Crystal record: Cs2Zn7CdP2As4 (Fmm2)

Cs2Zn7CdP2As4 was derived from CsZn4PAs2 (P4/mmm; itself a constructed crystal) by replacing 12.5% of the Zn by Cd in an ordered pattern.

How was it computed?
VASP relaxed the cell in r2SCAN, with PBE PAW potentials (P, Zn, As, Cd, Cs_sv), a 450 eV cutoff, Gaussian smearing of 0.1 eV. That geometry also served for the hybrid HSE06 (VASP).

Computing times, on virtual CPUs of a shared Intel Xeon server
Method | k-points | One run
r2SCAN (VASP) | 5×5×5 | 3.2 min on 12 CPUs
HSE06 (VASP) | 3×3×3 | 14 min on 16 CPUs
One run is the wall time to compute the 16-atom cell from scratch, at fixed geometry with those k-points, plus any analysis of its bands, orbitals and charges, which differs between methods.

The formation energy's elemental references include orthorhombic P.

Where are the atoms?
{"space_group": "Fmm2 (No. 42)", "abc_angstrom": [8.33, 8.407, 21.232], "angles": [90, 90, 90], "sites": [["P", "8d", 0.2575, 0, 0.0027], ["Cd", "4a", 0, 0, 0.9245], ["Zn", "4a", 0, 0, 0.4307], ["Zn", "4a", 0, 0, 0.0752], ["Zn", "4a", 0, 0, 0.5755], ["Zn", "8b", 0.25, 0.25, 0.4246], ["Zn", "8b", 0.25, 0.25, 0.0735], ["As", "8c", 0, 0.2333, 0.3597], ["As", "8c", 0, 0.2487, 0.1381], ["Cs", "8d", 0.2539, 0, 0.2485]]}

What does the calculation predict?
Property | r2SCAN | HSE06
Band gap (eV) | 0.13 | 0.56
Formation energy (eV/atom) | −0.389 | n/a
Volume per atom (Å³) | 23.23 | n/a

The r2SCAN gap is so narrow that the bands may be crossed or inverted. N12 in the program VASP disagrees on the formation energy, giving −0.251 eV/atom.

What is known of its stability?
At 0 K, the machine-learned potential SevenNet-l3i5 finds it unstable, with imaginary vibration at the zone centre (down to 38i cm⁻¹). Its r2SCAN energy of mixing from CsZn4PAs2 and CsCd4PAs2 in the P4/mmm structure is +12 meV/atom.